Relaxed structures from a DFT study of Sn on Mo's site beside a vacancy of S in free-standing monolayer 2H-MoS2

They can include metastable forms and reference structures, such as a clean host or a free molecule. Learned potentials proposed many of the starting structures, and made any amorphous part.

A slab (Mo35S71Sn, charge +1, net moment 1 μB), relaxed in r2SCAN+rVV10:
107
Lattice="19.0338 0 0 -9.5169 16.4837 0 0 0 19" pbc="T T F"
S 0 2.068 7.749
S -1.629 4.651 7.945
S 1.628 4.651 7.945
S 3.206 1.819 7.996
S 15.828 1.819 7.997
S 4.777 4.59 8.05
S 14.256 4.59 8.05
S 0 7.371 8.021
S 6.357 1.841 8.061
S 9.517 1.84 8.076
S 12.677 1.841 8.062
S 7.937 4.587 8.082
S 11.096 4.587 8.082
S -3.188 7.345 8.055
S 3.187 7.345 8.055
S 6.354 7.334 8.085
S 9.516 7.332 8.098
S 12.678 7.334 8.085
S -4.762 10.071 8.09
S -1.59 10.087 8.066
S 1.59 10.087 8.066
S 4.761 10.071 8.09
S 7.937 10.074 8.11
S 11.096 10.074 8.11
S -6.327 12.797 8.103
S -3.165 12.816 8.084
S 0 12.824 8.074
S 3.164 12.816 8.084
S 6.326 12.797 8.103
S 9.517 12.832 8.145
S -7.898 15.53 8.111
S -4.719 15.548 8.063
S 4.719 15.548 8.063
S 7.897 15.53 8.111
S -1.576 15.569 8.073
S 1.576 15.569 8.073
Mo -1.55 2.824 9.42
Mo 1.55 2.824 9.42
Mo -0.001 5.497 9.526
Mo 3.236 0.001 9.601
Mo 6.356 0.008 9.624
Mo 9.517 0.008 9.632
Mo 12.677 0.008 9.624
Mo 15.797 0.001 9.601
Mo 4.749 2.758 9.596
Mo 7.929 2.753 9.632
Mo 11.104 2.753 9.633
Mo 14.285 2.758 9.596
Mo -3.168 5.495 9.591
Mo 3.167 5.495 9.591
Mo 6.342 5.497 9.632
Mo 9.516 5.496 9.646
Mo 12.692 5.497 9.632
Mo -1.587 8.243 9.605
Mo 1.586 8.243 9.605
Mo 4.756 8.236 9.637
Mo 14.277 8.236 9.637
Mo -3.167 10.986 9.639
Mo 0 10.99 9.627
Mo 3.166 10.986 9.64
Mo -4.74 13.733 9.647
Mo -1.58 13.739 9.635
Mo 1.579 13.739 9.635
Mo 4.74 13.733 9.647
Mo 7.929 8.239 9.658
Mo 11.104 8.239 9.658
Mo -6.335 10.974 9.662
Mo 6.334 10.974 9.662
Mo 9.516 10.985 9.679
Mo -7.877 13.695 9.684
Mo 7.876 13.695 9.684
Sn -0.001 0.259 9.772
S 3.06 1.872 11.084
S 15.973 1.872 11.084
S -1.529 4.528 11.085
S 1.528 4.529 11.084
S -0.001 7.293 11.134
S 6.322 1.845 11.175
S 9.516 1.839 11.19
S 12.711 1.845 11.175
S 4.735 4.573 11.164
S 7.923 4.578 11.195
S 11.11 4.578 11.195
S 14.298 4.573 11.164
S -3.153 7.305 11.169
S 3.152 7.305 11.169
S 6.333 7.316 11.202
S 9.516 7.317 11.213
S 12.7 7.316 11.202
S -4.739 10.055 11.205
S -1.578 10.058 11.182
S 1.577 10.058 11.182
S 4.738 10.055 11.205
S 7.923 10.061 11.225
S 11.11 10.061 11.225
S -6.294 12.791 11.227
S -3.153 12.817 11.198
S 0 12.818 11.191
S 3.152 12.817 11.199
S 6.294 12.791 11.227
S 9.517 12.825 11.231
S -7.815 15.531 11.25
S -4.729 15.587 11.186
S -1.582 15.577 11.187
S 1.581 15.577 11.188
S 4.728 15.587 11.187
S 7.815 15.53 11.251

A slab (Mo35S71Sn, charge +1, net moment 1 μB), relaxed in r2SCAN+rVV10:
107
Lattice="19.0338 0 0 -9.5169 16.4837 0 0 0 19" pbc="T T F"
S 0.006 2.071 7.738
S -1.622 4.649 7.943
S 1.628 4.651 7.941
S 3.204 1.823 8.002
S 15.838 1.814 7.988
S 4.778 4.591 8.046
S 14.261 4.586 8.042
S -3.186 7.344 8.048
S 3.188 7.347 8.049
S 0 7.372 8.016
S 6.357 1.842 8.061
S 9.519 1.84 8.07
S 12.681 1.839 8.052
S 7.939 4.586 8.075
S 11.1 4.586 8.073
S 6.355 7.333 8.078
S 9.518 7.33 8.088
S 12.681 7.333 8.075
S -4.763 10.074 8.08
S -1.592 10.089 8.059
S 1.588 10.089 8.059
S 4.759 10.07 8.08
S 7.934 10.072 8.097
S 11.096 10.075 8.099
S -6.334 12.809 8.095
S -3.169 12.821 8.079
S -0.002 12.826 8.068
S 3.162 12.816 8.075
S 6.323 12.791 8.089
S 9.523 12.829 8.132
S 4.722 15.546 8.054
S 7.906 15.523 8.109
S -7.91 15.559 8.111
S -4.723 15.554 8.061
S -1.578 15.572 8.069
S 1.577 15.57 8.066
Mo -1.544 2.82 9.414
Mo 1.559 2.837 9.434
Mo 0.003 5.5 9.523
Mo 3.239 0.003 9.606
Mo 6.356 0.008 9.623
Mo 9.518 0.008 9.626
Mo 12.681 0.007 9.616
Mo 4.75 2.761 9.597
Mo 7.933 2.753 9.628
Mo 11.109 2.752 9.624
Mo 14.289 2.752 9.588
Mo -3.164 5.494 9.585
Mo 3.17 5.499 9.587
Mo 6.344 5.498 9.625
Mo 9.52 5.496 9.637
Mo 12.696 5.496 9.622
Mo -4.757 8.237 9.627
Mo -1.587 8.245 9.598
Mo 1.586 8.246 9.599
Mo 4.756 8.237 9.629
Mo 7.931 8.239 9.648
Mo 11.106 8.238 9.646
Mo -3.169 10.988 9.631
Mo -0.002 10.991 9.62
Mo 3.165 10.987 9.631
Mo -4.746 13.739 9.642
Mo -1.581 13.741 9.629
Mo 1.58 13.739 9.628
Mo 4.74 13.729 9.637
Mo 6.292 16.476 9.589
Mo -6.337 10.98 9.65
Mo 6.333 10.972 9.652
Mo 9.512 10.983 9.666
Mo -7.89 13.692 9.68
Mo 7.875 13.696 9.668
Sn 0.031 0.287 9.78
S 3.07 1.873 11.087
S 15.98 1.869 11.075
S -1.526 4.528 11.079
S 1.533 4.543 11.089
S 0 7.298 11.129
S 6.328 1.847 11.173
S 9.522 1.839 11.184
S 12.716 1.843 11.168
S 4.739 4.579 11.161
S 7.927 4.579 11.188
S 11.115 4.578 11.185
S 14.301 4.569 11.155
S -3.154 7.306 11.161
S 3.154 7.311 11.163
S 6.336 7.318 11.193
S 9.52 7.318 11.202
S 12.701 7.316 11.192
S -4.743 10.058 11.194
S -1.58 10.06 11.174
S 1.576 10.061 11.175
S 4.738 10.056 11.196
S 7.921 10.06 11.215
S 11.109 10.062 11.211
S -6.301 12.795 11.219
S -3.157 12.819 11.191
S -0.001 12.819 11.184
S 3.153 12.817 11.191
S 6.296 12.789 11.217
S 9.519 12.819 11.22
S 7.832 15.529 11.233
S -4.729 15.587 11.189
S -1.579 15.577 11.183
S 1.585 15.576 11.18
S 4.735 15.584 11.176
S -7.819 15.531 11.262

A slab (Mo35S71Sn, charge +1, net moment 3 μB), relaxed in r2SCAN+rVV10:
107
Lattice="19.0338 0 0 -9.5169 16.4837 0 0 0 19" pbc="T T F"
S 0 2.041 7.741
S -1.622 4.639 7.924
S 1.62 4.639 7.924
S 3.198 1.814 7.978
S 6.351 1.84 8.029
S 9.516 1.84 8.038
S 12.682 1.84 8.03
S 15.835 1.814 7.979
S 4.771 4.589 8.016
S 7.934 4.587 8.043
S 11.097 4.587 8.043
S 14.26 4.589 8.017
S -3.188 7.342 8.021
S 3.185 7.342 8.021
S 6.352 7.333 8.047
S 12.679 7.333 8.047
S -0.001 7.365 7.991
S -1.591 10.085 8.029
S 1.589 10.085 8.029
S -3.169 12.817 8.047
S 0 12.824 8.036
S 3.168 12.818 8.048
S -4.733 15.551 8.033
S -1.579 15.569 8.035
S 1.579 15.569 8.035
S 4.733 15.552 8.034
S 9.516 7.332 8.059
S -4.763 10.072 8.052
S 4.761 10.073 8.052
S 7.935 10.076 8.071
S 11.096 10.076 8.071
S -6.331 12.802 8.061
S 6.33 12.804 8.061
S 9.516 12.834 8.109
S -7.932 15.551 8.117
S 7.935 15.553 8.12
Mo -1.548 2.816 9.415
Mo 1.547 2.815 9.415
Mo -0.001 5.496 9.502
Mo 3.235 0.001 9.585
Mo 6.354 0.005 9.589
Mo 9.516 0.007 9.593
Mo 12.679 0.005 9.59
Mo 15.798 0.002 9.587
Mo 4.747 2.758 9.567
Mo 7.929 2.752 9.595
Mo 11.103 2.752 9.595
Mo 14.286 2.758 9.568
Mo -3.169 5.495 9.56
Mo 3.167 5.495 9.56
Mo 6.34 5.497 9.595
Mo 9.516 5.496 9.606
Mo 12.692 5.497 9.595
Mo -1.587 8.243 9.571
Mo 1.585 8.243 9.571
Mo 4.755 8.237 9.599
Mo 7.927 8.239 9.618
Mo 11.104 8.239 9.618
Mo 14.276 8.236 9.599
Mo -6.336 10.979 9.624
Mo -3.167 10.985 9.601
Mo -0.001 10.989 9.589
Mo 3.166 10.985 9.601
Mo 6.334 10.979 9.624
Mo 9.516 10.982 9.64
Mo -4.746 13.732 9.612
Mo -1.581 13.738 9.596
Mo 1.58 13.739 9.596
Mo 4.745 13.733 9.613
Mo -7.874 13.688 9.652
Mo 7.873 13.689 9.654
Sn -0.001 0.293 9.859
S 6.326 1.843 11.14
S 12.706 1.843 11.14
S 3.077 1.867 11.063
S 15.956 1.869 11.064
S -1.532 4.532 11.065
S 1.53 4.532 11.064
S 4.737 4.576 11.131
S 14.295 4.577 11.132
S -3.156 7.309 11.134
S -0.001 7.298 11.104
S 3.153 7.308 11.133
S -1.579 10.06 11.145
S 1.577 10.059 11.145
S -1.58 15.574 11.15
S 9.516 1.838 11.152
S 7.924 4.578 11.156
S 11.108 4.578 11.156
S 6.333 7.317 11.163
S 9.516 7.318 11.172
S 12.698 7.317 11.163
S -4.741 10.056 11.166
S 4.739 10.057 11.166
S 7.922 10.061 11.186
S 11.11 10.061 11.186
S -6.294 12.79 11.198
S -3.154 12.816 11.159
S -0.001 12.817 11.152
S 3.153 12.817 11.16
S 6.293 12.791 11.199
S 9.516 12.822 11.192
S -4.725 15.581 11.158
S 1.579 15.575 11.15
S 4.724 15.581 11.159
S -7.811 15.522 11.256
S 7.809 15.522 11.259

A slab (Mo35S71Sn, charge +1, net moment 3 μB), relaxed in HSE06:
107
Lattice="18.902 0 0 -9.451 16.3696 0 0 0 19" pbc="T T F"
S -0.001 2.036 7.747
S -1.609 4.607 7.933
S 1.609 4.607 7.932
S 3.179 1.8 7.989
S 6.309 1.827 8.037
S 9.451 1.828 8.045
S 12.593 1.827 8.038
S 15.723 1.8 7.99
S 4.74 4.559 8.024
S 14.162 4.559 8.025
S -3.164 7.291 8.03
S 0 7.316 7.999
S 3.164 7.292 8.03
S -1.579 10.016 8.038
S 1.579 10.016 8.038
S 0 12.735 8.044
S -4.695 15.442 8.04
S 4.696 15.443 8.041
S -1.566 15.461 8.043
S 1.567 15.461 8.043
S 7.881 4.556 8.051
S 11.021 4.556 8.051
S 6.309 7.283 8.056
S 9.451 7.282 8.067
S 12.593 7.283 8.056
S -4.729 10.003 8.061
S 4.729 10.003 8.061
S 7.881 10.007 8.081
S 11.021 10.007 8.081
S -6.286 12.714 8.069
S -3.146 12.728 8.056
S 3.146 12.729 8.056
S 6.287 12.714 8.07
S 9.451 12.745 8.121
S -7.871 15.444 8.128
S 7.873 15.445 8.13
Mo -1.535 2.8 9.416
Mo 1.535 2.8 9.415
Mo 0 5.46 9.503
Mo 3.222 0.001 9.588
Mo 6.313 0.004 9.59
Mo 9.451 0.007 9.593
Mo 12.59 0.003 9.59
Mo 15.68 0.001 9.589
Mo 4.716 2.742 9.566
Mo 7.875 2.734 9.594
Mo 11.027 2.734 9.595
Mo 14.186 2.742 9.568
Mo -3.145 5.457 9.561
Mo 3.145 5.457 9.56
Mo 6.297 5.459 9.594
Mo 9.451 5.459 9.607
Mo 12.605 5.459 9.595
Mo -4.723 8.18 9.6
Mo -1.575 8.186 9.571
Mo 1.575 8.186 9.571
Mo 4.723 8.18 9.6
Mo 7.873 8.183 9.619
Mo 11.028 8.183 9.619
Mo -6.29 10.904 9.625
Mo -3.145 10.909 9.602
Mo 0 10.913 9.589
Mo 3.145 10.909 9.602
Mo 6.29 10.904 9.626
Mo 9.451 10.905 9.641
Mo -4.712 13.638 9.612
Mo -1.568 13.643 9.597
Mo 1.569 13.643 9.597
Mo 4.712 13.638 9.613
Mo -7.815 13.592 9.655
Mo 7.816 13.592 9.656
Sn 0 0.283 9.865
S 6.284 1.832 11.131
S 9.451 1.825 11.143
S 12.618 1.832 11.132
S 3.061 1.855 11.056
S 15.841 1.855 11.057
S -1.519 4.504 11.06
S 1.519 4.503 11.059
S 4.706 4.546 11.124
S 7.87 4.547 11.148
S 11.032 4.547 11.148
S 14.196 4.546 11.125
S 0 7.248 11.097
S -3.133 7.258 11.126
S 3.132 7.258 11.126
S -1.567 9.99 11.137
S 1.567 9.99 11.137
S 0 12.728 11.144
S -1.567 15.467 11.142
S 1.568 15.467 11.142
S 6.29 7.266 11.155
S 9.451 7.267 11.165
S 12.612 7.266 11.156
S -4.706 9.987 11.159
S 4.706 9.986 11.159
S 7.867 9.99 11.179
S 11.035 9.99 11.179
S -6.248 12.702 11.193
S -3.13 12.727 11.152
S 3.131 12.727 11.152
S 6.248 12.702 11.194
S 9.451 12.733 11.184
S -4.686 15.472 11.153
S 4.686 15.472 11.153
S -7.745 15.417 11.252
S 7.745 15.417 11.253

A slab (Mo35S71Sn, charge +1, net moment 1 μB), relaxed in HSE06:
107
Lattice="18.902 0 0 -9.451 16.3696 0 0 0 19" pbc="T T F"
S 0 2.062 7.75
S 3.185 1.804 8.005
S 15.717 1.804 8.005
S -1.615 4.619 7.952
S 1.615 4.619 7.952
S 0 7.323 8.027
S 6.313 1.828 8.066
S 9.451 1.828 8.079
S 12.589 1.828 8.066
S 4.744 4.56 8.054
S 7.882 4.556 8.085
S 11.02 4.556 8.085
S 14.158 4.56 8.054
S -3.166 7.295 8.061
S 3.166 7.295 8.061
S 6.31 7.283 8.09
S 9.451 7.281 8.102
S 12.592 7.283 8.09
S -4.728 10.001 8.094
S -1.579 10.018 8.071
S 1.579 10.018 8.071
S 4.728 10.001 8.094
S 7.881 10.004 8.114
S 11.02 10.004 8.114
S -6.283 12.708 8.104
S -3.143 12.727 8.088
S 0 12.735 8.078
S 3.143 12.727 8.088
S 6.283 12.708 8.104
S 9.451 12.741 8.148
S -7.846 15.428 8.126
S -4.685 15.439 8.066
S 4.685 15.439 8.066
S 7.847 15.428 8.126
S -1.564 15.461 8.075
S 1.564 15.461 8.075
Mo -1.536 2.806 9.42
Mo 1.536 2.806 9.42
Mo 0 5.463 9.525
Mo 3.221 -0.001 9.601
Mo 6.313 0.005 9.619
Mo 9.451 0.008 9.626
Mo 12.588 0.005 9.619
Mo 15.681 0 9.602
Mo 4.716 2.741 9.592
Mo 7.875 2.734 9.627
Mo 11.027 2.734 9.627
Mo 14.186 2.741 9.592
Mo -3.146 5.457 9.588
Mo 3.146 5.457 9.588
Mo 6.298 5.459 9.627
Mo 9.451 5.458 9.641
Mo 12.604 5.459 9.628
Mo -4.723 8.179 9.633
Mo -1.575 8.187 9.603
Mo 1.575 8.187 9.602
Mo 4.723 8.179 9.633
Mo -3.145 10.909 9.635
Mo 0 10.914 9.623
Mo 3.144 10.909 9.635
Mo -4.708 13.637 9.642
Mo -1.569 13.643 9.63
Mo 1.568 13.643 9.63
Mo 4.708 13.637 9.642
Mo 7.874 8.182 9.654
Mo 11.028 8.182 9.654
Mo -6.29 10.899 9.658
Mo 6.29 10.899 9.658
Mo 9.451 10.906 9.674
Mo -7.821 13.596 9.68
Mo 7.821 13.597 9.681
Sn 0 0.258 9.802
S 3.046 1.858 11.073
S 15.856 1.858 11.073
S -1.517 4.499 11.077
S 1.517 4.499 11.077
S 0 7.245 11.125
S 6.28 1.832 11.161
S 9.451 1.826 11.177
S 12.622 1.832 11.161
S 4.703 4.542 11.153
S 7.868 4.546 11.182
S 11.033 4.546 11.182
S 14.199 4.542 11.153
S -3.131 7.255 11.158
S 3.131 7.255 11.158
S 6.29 7.265 11.19
S 9.451 7.267 11.2
S 12.612 7.265 11.19
S -4.706 9.986 11.193
S -1.567 9.989 11.171
S 1.567 9.989 11.171
S 4.706 9.986 11.193
S 7.867 9.99 11.212
S 11.035 9.99 11.212
S -6.25 12.702 11.217
S -3.131 12.728 11.185
S 0 12.729 11.178
S 3.131 12.728 11.185
S 6.25 12.702 11.217
S 9.451 12.733 11.217
S -7.751 15.423 11.249
S 7.75 15.424 11.25
S -4.69 15.476 11.176
S -1.569 15.468 11.175
S 1.569 15.468 11.175
S 4.69 15.476 11.177

A slab (Mo35S71Sn, net moment 2 μB), relaxed in HSE06:
107
Lattice="18.902 0 0 -9.451 16.3696 0 0 0 19" pbc="T T F"
S -0.014 2.05 7.746
S 3.182 1.822 8.043
S 15.723 1.807 8.017
S -1.606 4.621 7.97
S 1.609 4.577 7.985
S 0.004 7.315 8.045
S 6.307 1.828 8.096
S 9.447 1.827 8.103
S 12.59 1.827 8.085
S 4.741 4.557 8.081
S 7.879 4.553 8.107
S 11.021 4.553 8.104
S 14.163 4.559 8.071
S -3.161 7.294 8.076
S 3.161 7.286 8.078
S 6.307 7.281 8.106
S 9.45 7.279 8.116
S 12.595 7.281 8.104
S -4.722 10 8.105
S -1.577 10.018 8.086
S 1.577 10.017 8.085
S 4.724 10 8.105
S 7.879 10.005 8.121
S 11.024 10.003 8.12
S -6.271 12.706 8.109
S -3.143 12.734 8.104
S -0.003 12.738 8.095
S 3.138 12.728 8.1
S 6.277 12.709 8.1
S 9.452 12.742 8.148
S -7.848 15.406 8.108
S 4.68 15.44 8.073
S 7.84 15.435 8.117
S -4.708 15.458 8.094
S -1.574 15.465 8.099
S 1.56 15.463 8.095
Mo -1.534 2.812 9.436
Mo 1.547 2.778 9.485
Mo 0.004 5.459 9.547
Mo 3.188 0.036 9.622
Mo 6.304 0.005 9.645
Mo 9.447 0.006 9.649
Mo 12.589 0.003 9.636
Mo 4.719 2.745 9.626
Mo 11.028 2.732 9.647
Mo 14.19 2.74 9.607
Mo -3.143 5.459 9.604
Mo 3.14 5.456 9.61
Mo 6.298 5.462 9.648
Mo 12.607 5.458 9.643
Mo -4.72 8.18 9.646
Mo -1.572 8.188 9.618
Mo 1.575 8.188 9.618
Mo 4.72 8.18 9.647
Mo -3.143 10.912 9.649
Mo 0 10.915 9.638
Mo 3.143 10.91 9.647
Mo -1.571 13.645 9.649
Mo 1.567 13.644 9.646
Mo 4.709 13.639 9.649
Mo 6.234 16.364 9.601
Sn 0.069 0.304 9.735
Mo 7.873 2.734 9.652
Mo 9.451 5.458 9.659
Mo 7.873 8.184 9.664
Mo 11.029 8.183 9.664
Mo -6.286 10.899 9.664
Mo 6.286 10.905 9.663
Mo 9.453 10.907 9.675
Mo -7.811 13.596 9.678
Mo -4.712 13.639 9.657
Mo 7.816 13.593 9.672
S 15.865 1.847 11.079
S 3.06 1.867 11.127
S -1.516 4.5 11.095
S 1.52 4.502 11.11
S 0.002 7.247 11.141
S 6.282 1.829 11.19
S 9.452 1.825 11.198
S 12.628 1.83 11.177
S 7.869 4.55 11.202
S 11.036 4.547 11.198
S 14.203 4.541 11.168
S 4.703 4.552 11.178
S -3.129 7.257 11.172
S 3.129 7.258 11.175
S 6.29 7.272 11.203
S 9.451 7.272 11.211
S 12.614 7.267 11.201
S -4.705 9.988 11.203
S -1.566 9.991 11.184
S 1.568 9.991 11.184
S 4.707 9.99 11.202
S 7.868 9.999 11.216
S 11.034 9.996 11.217
S -6.252 12.701 11.224
S -3.136 12.731 11.201
S 0 12.729 11.194
S 3.135 12.73 11.195
S 6.256 12.711 11.222
S 9.449 12.741 11.207
S 7.796 15.449 11.216
S -4.721 15.485 11.191
S -1.576 15.467 11.197
S 1.571 15.467 11.192
S 4.703 15.474 11.186
S -7.786 15.398 11.254

A slab (Mo35S71Sn), relaxed in HSE06:
107
Lattice="18.902 0 0 -9.451 16.3696 0 0 0 19" pbc="T T F"
S 0.061 2.046 7.712
S 12.6 1.819 7.945
S 15.759 1.8 7.852
S -1.586 4.612 7.856
S 1.643 4.6 7.888
S 14.178 4.551 7.94
S 0.007 7.314 7.937
S 4.662 15.419 7.934
S 3.205 1.83 7.978
S 6.314 1.833 8.003
S 9.454 1.826 7.986
S 4.754 4.564 7.991
S 7.889 4.555 7.999
S 11.032 4.553 7.98
S -3.157 7.294 7.957
S 3.165 7.293 7.976
S 6.313 7.281 8.002
S 9.459 7.28 8.003
S 12.601 7.284 7.983
S -4.735 10.017 7.998
S -1.589 10.023 7.975
S 1.565 10.013 7.975
S 4.711 9.986 7.993
S 7.877 9.997 8.01
S 11.022 10.012 8.017
S -0.02 12.738 7.983
S 3.118 12.712 7.973
S 6.247 12.657 7.975
S -6.315 12.758 8.043
S -3.17 12.75 8.009
S 7.79 15.326 7.971
S -4.745 15.48 8.024
S -1.586 15.469 7.993
S 1.553 15.456 7.97
S 9.474 12.743 8.052
S -7.999 15.52 8.155
Mo -1.504 2.782 9.296
Mo 1.599 2.823 9.416
Mo 0.018 5.459 9.441
Mo 6.277 16.33 9.413
Mo 9.452 0.005 9.532
Mo 12.593 0.001 9.5
Mo 7.893 2.738 9.546
Mo 11.049 2.729 9.519
Mo 14.213 2.717 9.459
Mo 4.742 2.761 9.546
Mo -3.13 5.45 9.479
Mo 3.158 5.479 9.52
Mo 6.316 5.467 9.548
Mo 9.467 5.457 9.543
Mo 12.622 5.452 9.516
Mo -4.719 8.181 9.528
Mo -1.575 8.188 9.504
Mo 1.574 8.19 9.513
Mo 4.72 8.181 9.544
Mo -3.153 10.917 9.541
Mo -0.011 10.916 9.527
Mo 3.132 10.907 9.534
Mo 1.561 13.639 9.526
Mo 4.69 13.616 9.516
Mo 7.791 13.583 9.528
Mo -1.579 13.65 9.543
Mo 6.308 0.011 9.553
Mo 3.192 0.065 9.588
Mo 7.883 8.183 9.556
Mo 11.037 8.181 9.55
Mo -6.295 10.914 9.564
Mo 6.273 10.879 9.551
Mo 9.44 10.906 9.571
Mo -7.859 13.61 9.634
Mo -4.729 13.659 9.576
Sn 0.175 0.405 9.909
S 15.897 1.82 10.925
S 12.655 1.821 11.041
S -1.51 4.476 10.961
S 1.539 4.548 11.028
S 14.219 4.514 11.031
S -0.004 7.248 11.032
S 7.793 15.389 11.048
S 4.73 15.475 11.025
S 6.314 1.838 11.096
S 9.48 1.824 11.08
S 3.106 1.905 11.069
S 11.059 4.54 11.074
S 4.728 4.576 11.089
S 7.894 4.553 11.095
S -3.129 7.247 11.052
S 3.133 7.278 11.08
S 6.301 7.278 11.099
S 9.466 7.268 11.098
S 12.624 7.257 11.081
S -4.712 9.987 11.092
S -1.575 9.991 11.073
S 1.557 9.996 11.075
S 4.695 9.988 11.097
S 7.86 9.99 11.11
S 11.03 9.992 11.107
S -6.264 12.704 11.139
S -3.14 12.734 11.099
S -0.004 12.731 11.081
S 3.126 12.73 11.079
S 6.233 12.694 11.094
S 9.426 12.722 11.117
S -4.698 15.495 11.121
S -1.563 15.469 11.091
S 1.583 15.466 11.067
S -7.728 15.393 11.288

A slab (Mo35S71Sn), relaxed in HSE06:
107
Lattice="18.902 0 0 -9.451 16.3696 0 0 0 19" pbc="T T F"
S -0.01 2.052 7.746
S 3.191 1.826 8.038
S 15.721 1.805 8.009
S -1.607 4.621 7.969
S 1.614 4.583 7.982
S 0.003 7.316 8.044
S 6.311 1.829 8.094
S 9.449 1.827 8.102
S 12.589 1.826 8.081
S 4.745 4.56 8.08
S 7.882 4.555 8.107
S 11.021 4.554 8.103
S 14.163 4.559 8.068
S -3.162 7.293 8.076
S 3.161 7.288 8.078
S 6.308 7.283 8.107
S 9.451 7.28 8.118
S 12.595 7.282 8.104
S -4.724 10 8.106
S -1.579 10.017 8.086
S 1.575 10.016 8.086
S 4.721 9.997 8.106
S 7.878 10.005 8.123
S 11.021 10.005 8.123
S -6.27 12.707 8.111
S -3.144 12.733 8.104
S -0.005 12.736 8.095
S 3.134 12.725 8.099
S 6.268 12.7 8.1
S -7.835 15.402 8.097
S 4.678 15.436 8.072
S 7.831 15.415 8.111
S -4.706 15.459 8.092
S -1.573 15.464 8.098
S 1.559 15.461 8.093
S 9.457 12.746 8.152
Mo -1.531 2.803 9.425
Mo 1.554 2.779 9.477
Mo 0.006 5.459 9.544
Mo 3.194 0.042 9.619
Mo 6.307 0.006 9.643
Mo 9.448 0.006 9.647
Mo 12.589 0.003 9.632
Mo 4.722 2.748 9.624
Mo 11.03 2.732 9.645
Mo 14.191 2.738 9.602
Mo -3.142 5.457 9.603
Mo 3.142 5.458 9.609
Mo 6.301 5.463 9.649
Mo 12.608 5.458 9.642
Mo -4.72 8.179 9.647
Mo -1.573 8.186 9.618
Mo 1.574 8.186 9.619
Mo 4.719 8.179 9.648
Mo -3.144 10.912 9.649
Mo -0.002 10.914 9.639
Mo 3.14 10.909 9.648
Mo -1.571 13.645 9.648
Mo 1.565 13.643 9.645
Mo 4.703 13.634 9.647
Mo 6.237 16.364 9.595
Sn 0.091 0.294 9.717
Mo 7.876 2.735 9.651
Mo 9.453 5.459 9.659
Mo 7.874 8.185 9.666
Mo 11.029 8.183 9.665
Mo -6.287 10.9 9.666
Mo 6.284 10.899 9.665
Mo 9.448 10.91 9.678
Mo -7.808 13.596 9.68
Mo -4.711 13.641 9.657
Mo 7.804 13.597 9.669
S 15.868 1.846 11.075
S 3.064 1.87 11.123
S -1.513 4.492 11.088
S 1.522 4.5 11.106
S 0.001 7.244 11.14
S 6.284 1.83 11.188
S 9.455 1.825 11.196
S 12.63 1.828 11.174
S 7.872 4.55 11.202
S 11.038 4.546 11.197
S 14.204 4.537 11.166
S 4.705 4.553 11.177
S -3.129 7.254 11.172
S 3.128 7.257 11.176
S 6.29 7.272 11.205
S 9.452 7.272 11.212
S 12.614 7.266 11.201
S -4.706 9.987 11.204
S -1.568 9.99 11.185
S 1.565 9.99 11.185
S 4.704 9.988 11.204
S 7.867 9.999 11.219
S 11.032 9.998 11.219
S -6.25 12.702 11.224
S -3.135 12.732 11.2
S -0.002 12.729 11.194
S 3.131 12.729 11.196
S 6.249 12.707 11.222
S 9.452 12.748 11.207
S 7.793 15.446 11.201
S -4.718 15.488 11.189
S -1.575 15.467 11.195
S 1.572 15.467 11.19
S 4.703 15.474 11.179
S -7.775 15.397 11.254

A slab (Mo35S71Sn, charge -1, net moment 1 μB), relaxed in r2SCAN+rVV10:
107
Lattice="19.0338 0 0 -9.5169 16.4837 0 0 0 19" pbc="T T F"
S 0.002 2.056 7.742
S 3.208 1.835 8.043
S 15.828 1.833 8.043
S -1.616 4.619 8.004
S 1.618 4.62 8.003
S 6.354 1.839 8.115
S 9.518 1.837 8.13
S 12.681 1.838 8.115
S 4.773 4.59 8.101
S 7.936 4.584 8.132
S 11.1 4.584 8.132
S 14.262 4.589 8.101
S -3.179 7.336 8.101
S 3.18 7.337 8.101
S 6.35 7.332 8.13
S 9.518 7.33 8.142
S 12.685 7.332 8.13
S 0 7.359 8.07
S -4.75 10.065 8.128
S -1.586 10.083 8.11
S 1.586 10.083 8.11
S 4.75 10.065 8.129
S 7.934 10.077 8.143
S 11.101 10.077 8.143
S -6.305 12.79 8.12
S -3.158 12.818 8.124
S 0 12.824 8.12
S 3.157 12.817 8.124
S 6.302 12.787 8.12
S -7.894 15.507 8.109
S 7.888 15.499 8.106
S -4.734 15.56 8.105
S -1.579 15.57 8.121
S 1.579 15.57 8.122
S 4.734 15.559 8.106
S 9.517 12.843 8.172
Mo -1.554 2.789 9.488
Mo 1.558 2.791 9.489
Mo 3.212 0.037 9.629
Mo 15.824 0.034 9.628
Mo 4.747 2.76 9.647
Mo 14.289 2.759 9.647
Mo -3.159 5.493 9.638
Mo 0.001 5.49 9.578
Mo 3.161 5.495 9.638
Mo 6.35 0.001 9.67
Mo 9.517 0.003 9.682
Mo 12.685 0.001 9.671
Sn 0.002 0.317 9.673
Mo 7.928 2.751 9.683
Mo 11.107 2.75 9.683
Mo 6.341 5.498 9.679
Mo 9.518 5.496 9.692
Mo 12.694 5.498 9.679
Mo -4.748 8.234 9.679
Mo -1.583 8.241 9.651
Mo 1.583 8.241 9.651
Mo 4.749 8.234 9.679
Mo 7.928 8.243 9.695
Mo 11.107 8.244 9.695
Mo -6.325 10.976 9.692
Mo -3.161 10.985 9.679
Mo 0 10.988 9.671
Mo 3.161 10.985 9.679
Mo 6.324 10.975 9.693
Mo 9.517 10.991 9.703
Mo -7.848 13.694 9.696
Mo -4.74 13.732 9.68
Mo -1.579 13.738 9.679
Mo 1.579 13.738 9.68
Mo 4.739 13.73 9.681
Mo 7.846 13.693 9.694
S 3.068 1.869 11.145
S 15.968 1.868 11.146
S -1.527 4.515 11.135
S 1.529 4.518 11.135
S 6.319 1.838 11.222
S 9.517 1.834 11.238
S 12.716 1.838 11.222
S 4.732 4.577 11.212
S 7.922 4.579 11.241
S 11.113 4.579 11.241
S 14.303 4.576 11.212
S -3.147 7.303 11.214
S 0 7.29 11.181
S 3.148 7.304 11.215
S 6.333 7.322 11.241
S 9.518 7.326 11.249
S 12.702 7.322 11.241
S -4.736 10.057 11.24
S -1.577 10.058 11.224
S 1.577 10.058 11.225
S 4.736 10.057 11.241
S -3.156 12.82 11.236
S 0 12.816 11.234
S 3.155 12.819 11.237
S 9.517 12.85 11.231
S -7.871 15.531 11.24
S 7.871 15.525 11.237
S -4.762 15.593 11.217
S -1.588 15.573 11.234
S 1.588 15.573 11.234
S 4.764 15.592 11.217
S 7.924 10.074 11.253
S 11.11 10.075 11.252
S -6.291 12.794 11.258
S 6.29 12.792 11.258
